Relaxed surfaces of Ti7B12InSb (P3m1)

Miller indices refer to the conventional cell with roughly a = 3.1 Å, c = 26.9 Å. A slab's termination, or an adsorbate's site, needn't be the most stable one. Unless it was free, the lattice is the bulk crystal's, which may come from another functional.

A (10-14) slab (60 B, 5 In, 5 Sb and 35 Ti atoms), relaxed in r2SCAN with the first 36 atoms held:
105
Lattice="3.0461 0 0 0 29.2066 0 0 0 26.9239" pbc="T T F"
B 0 24.533 11.242
B 1.523 17.586 11.38
B 0 1.956 11.925
Ti 0 7.027 12.004
B 1.523 24.215 12.062
Ti 1.523 0.135 12.162
B 0 17.255 12.194
B 1.523 5.28 12.27
Ti 0 22.402 12.303
Sb 0 13.019 12.439
B 0 27.529 12.403
Ti 1.523 15.506 12.46
B 1.523 20.584 12.541
B 0 4.972 13.093
B 1.523 27.212 13.223
Ti 1.523 3.139 13.326
B 0 20.265 13.361
Ti 0 25.394 13.462
B 0 1.318 13.564
Ti 1.523 18.447 13.599
In 1.523 8.948 13.691
B 1.523 23.58 13.702
B 0 16.633 13.84
B 1.523 1.003 14.385
Ti 1.523 6.074 14.463
B 0 23.262 14.522
Ti 0 28.389 14.622
B 0 4.327 14.729
B 1.523 16.302 14.654
Ti 1.523 21.449 14.763
Sb 1.523 12.066 14.899
Ti 0 14.553 14.92
B 1.523 26.576 14.863
B 0 19.631 15.001
B 1.523 4.019 15.553
B 0 26.259 15.683
Sb 0 15.375 6.871
Ti 0 24.173 7.527
B 1.523 7.058 7.64
Ti 1.523 17.565 7.609
B 0 0.066 7.749
B 1.523 22.538 7.716
B 0 6.84 8.103
B 1.523 29.076 8.229
B 0 22.125 8.385
Ti 1.523 4.949 8.48
In 1.523 11.086 8.533
Ti 0 27.218 8.621
B 0 3.277 8.732
Ti 1.523 20.384 8.766
B 1.523 25.437 8.77
B 0 18.608 8.933
B 1.523 2.899 9.421
Ti 1.523 7.999 9.592
B 0 25.128 9.596
Ti 0 1.102 9.716
Sb 1.523 14.099 9.723
B 1.523 18.256 9.742
B 0 6.214 9.8
Ti 0 16.484 9.915
Ti 1.523 23.345 9.89
B 1.523 28.467 9.931
B 0 21.538 10.1
B 1.523 5.915 10.636
B 0 28.15 10.755
Ti 0 4.094 10.915
B 1.523 21.215 10.907
Ti 1.523 26.326 11.005
B 1.523 2.275 11.108
Ti 0 19.407 11.149
In 0 9.973 11.186
Ti 0 2.182 15.78
B 1.523 19.311 15.814
Ti 1.523 24.467 15.921
B 1.523 0.372 16.021
Ti 0 17.492 16.012
B 0 22.645 16.17
In 0 8.038 16.306
B 1.523 15.678 16.301
B 0 0.054 16.831
Ti 0 5.077 16.986
B 1.523 22.327 16.994
Ti 1.523 27.451 17.037
B 0 15.358 17.131
B 1.523 3.325 17.169
Ti 0 20.489 17.206
B 0 25.667 17.33
Ti 1.523 13.542 17.399
B 1.523 18.7 17.5
Sb 0 11.078 17.692
B 0 3.001 18.001
Ti 1.523 1.216 18.176
B 0 18.324 18.189
B 1.523 25.358 18.155
Ti 0 23.575 18.304
Ti 1.523 16.656 18.434
B 0 28.673 18.544
B 1.523 21.72 18.698
In 1.523 6.954 18.897
B 0 14.774 18.855
Ti 1.523 4.127 19.23
B 0 21.517 19.175
B 1.523 28.256 19.211
B 1.523 14.577 19.318
Ti 0 26.621 19.399

A (01-12) slab (60 B, 5 In, 5 Sb and 35 Ti atoms), relaxed in r2SCAN with the first 67 atoms held:
105
Lattice="3.0461 0 0 0 27.7402 0 0 0 31.4448" pbc="T T F"
In 1.523 12.933 11.781
Ti 1.523 21.931 11.83
B 0 26.833 11.776
B 1.523 2.415 12.028
Ti 0 7.319 11.973
Ti 1.523 18.834 12.43
B 0 23.68 12.387
B 1.523 9.071 12.53
Ti 0 4.156 12.586
B 1.523 27.001 12.639
B 0 20.523 12.998
B 1.523 5.904 13.143
Ti 0 1.004 13.197
B 1.523 23.845 13.25
B 0 9.248 13.391
Sb 0 16.718 13.735
B 1.523 2.749 13.754
Ti 0 25.593 13.807
B 1.523 20.676 13.864
B 0 6.073 14.006
Ti 1.523 10.91 13.965
In 0 13.435 14.371
Ti 0 22.433 14.42
B 1.523 27.335 14.366
B 0 2.917 14.618
Ti 1.523 7.821 14.563
Ti 0 19.336 15.019
B 1.523 24.181 14.977
B 0 9.573 15.12
Ti 1.523 4.658 15.176
B 0 27.502 15.229
B 1.523 21.024 15.588
B 0 6.405 15.733
Ti 1.523 1.505 15.787
B 0 24.347 15.84
B 1.523 9.75 15.981
B 0 3.251 16.344
Sb 1.523 17.219 16.325
Ti 1.523 26.095 16.397
B 0 21.177 16.454
B 1.523 6.575 16.596
Ti 0 11.412 16.555
B 0 0.097 16.955
In 1.523 13.937 16.961
Ti 1.523 22.934 17.009
B 1.523 3.419 17.207
Ti 0 8.323 17.153
Ti 1.523 19.838 17.609
B 0 24.683 17.566
B 1.523 10.074 17.709
B 1.523 0.264 17.819
Ti 0 5.16 17.766
B 0 21.526 18.178
B 1.523 6.907 18.323
Ti 0 2.007 18.377
B 1.523 24.849 18.43
B 0 10.252 18.571
B 1.523 3.753 18.934
Sb 0 17.721 18.915
B 1.523 21.679 19.044
Ti 0 26.597 18.987
Ti 1.523 11.914 19.144
B 0 7.076 19.186
B 1.523 0.598 19.545
In 0 14.438 19.551
Ti 0 23.436 19.599
Ti 1.523 8.824 19.743
B 1.523 8.224 7.658
B 0 8.373 8.151
B 1.523 4.94 8.262
B 0 4.99 8.784
Ti 1.523 10.058 8.894
In 0 12.556 9.127
Ti 1.523 6.848 9.407
B 1.523 26.387 9.489
B 0 8.624 9.936
B 0 26.489 10
Ti 1.523 3.659 10.092
B 0 5.393 10.549
Ti 1.523 0.512 10.696
B 1.523 20.084 10.67
B 1.523 8.762 10.808
B 0 2.244 11.172
B 0 20.174 11.196
Ti 1.523 25.114 11.299
B 1.523 5.57 11.411
Ti 0 10.413 11.405
B 0 3.92 19.794
Ti 0 20.328 20.216
B 1.523 25.182 20.163
Ti 1.523 5.641 20.279
B 0 0.773 20.4
B 1.523 22.044 20.78
Ti 1.523 2.507 20.877
B 0 25.353 21.034
Ti 1.523 27.099 21.47
B 0 4.263 21.573
B 0 22.176 21.581
Sb 1.523 18.365 21.962
B 1.523 4.366 22.088
Ti 1.523 23.929 22.194
Ti 1.523 20.935 22.77
B 0 25.763 22.789
B 1.523 25.899 23.285
Sb 0 22.623 24.498

A (10-14) slab (60 B, 5 In, 5 Sb and 35 Ti atoms), relaxed in r2SCAN with the first 37 atoms held:
105
Lattice="3.0461 0 0 0 29.2066 0 0 0 27.1394" pbc="T T F"
In 1.523 10.854 11.338
B 1.523 25.486 11.349
B 0 18.539 11.487
B 1.523 2.909 12.032
Ti 1.523 7.98 12.111
B 0 25.168 12.169
Ti 0 1.088 12.27
B 1.523 18.208 12.302
B 0 6.233 12.377
Ti 1.523 23.355 12.41
Sb 1.523 13.972 12.546
B 1.523 28.482 12.51
Ti 0 16.459 12.567
B 0 21.538 12.649
B 1.523 5.925 13.201
B 0 28.165 13.33
Ti 0 4.092 13.434
B 1.523 21.219 13.468
Ti 1.523 26.347 13.569
B 1.523 2.271 13.671
Ti 0 19.4 13.707
In 0 9.901 13.798
B 0 24.533 13.809
B 1.523 17.586 13.947
B 0 1.956 14.492
Ti 0 7.027 14.571
B 1.523 24.215 14.629
Ti 1.523 0.135 14.729
B 1.523 5.28 14.837
B 0 17.255 14.761
Ti 0 22.402 14.87
Sb 0 13.019 15.006
Ti 1.523 15.506 15.027
B 0 27.529 14.97
B 1.523 20.584 15.109
B 0 4.972 15.66
B 1.523 27.212 15.79
Sb 1.523 16.287 6.967
Ti 0 2.847 7.498
B 1.523 1.231 7.691
B 0 7.976 7.721
Ti 0 18.468 7.725
B 0 23.321 7.998
B 1.523 7.779 8.212
B 0 0.793 8.346
B 1.523 23.12 8.486
Ti 0 5.931 8.584
B 1.523 4.125 8.745
In 0 12.031 8.697
Ti 1.523 28.207 8.726
Ti 0 21.275 8.887
B 1.523 19.522 9.044
B 0 26.528 8.971
B 0 3.822 9.572
Ti 0 8.94 9.66
B 1.523 26.135 9.664
Sb 0 15.032 9.832
Ti 1.523 2.028 9.864
B 1.523 7.18 9.912
B 0 19.18 9.852
Ti 1.523 17.408 10.035
Ti 0 24.337 9.963
B 0 0.19 10.05
B 1.523 22.503 10.192
B 0 6.867 10.732
B 1.523 29.101 10.874
Ti 1.523 5.029 10.978
B 0 22.174 11.01
B 0 3.22 11.231
Ti 0 27.301 11.159
Ti 1.523 20.348 11.265
Ti 1.523 3.15 15.877
B 0 20.271 15.907
Ti 0 25.398 15.981
B 0 1.322 16.137
Ti 1.523 18.466 16.158
B 1.523 23.599 16.265
In 1.523 9.001 16.419
B 0 16.632 16.416
B 1.523 0.999 16.955
Ti 1.523 6.064 17.052
B 0 23.303 17.09
B 1.523 16.297 17.229
Ti 0 28.366 17.176
B 0 4.315 17.279
Ti 1.523 21.469 17.276
Ti 0 14.503 17.524
B 1.523 26.565 17.474
B 0 19.676 17.565
Sb 1.523 12.025 17.814
B 1.523 4.002 18.098
B 0 26.176 18.168
Ti 0 2.238 18.274
B 1.523 19.368 18.391
Ti 1.523 24.494 18.412
Ti 0 17.572 18.534
B 1.523 0.381 18.66
B 0 22.704 18.797
In 0 7.866 19.018
B 1.523 15.722 18.951
B 0 0.166 19.14
Ti 0 5.059 19.373
B 0 15.541 19.436
B 1.523 22.264 19.451
Ti 0 20.646 19.639
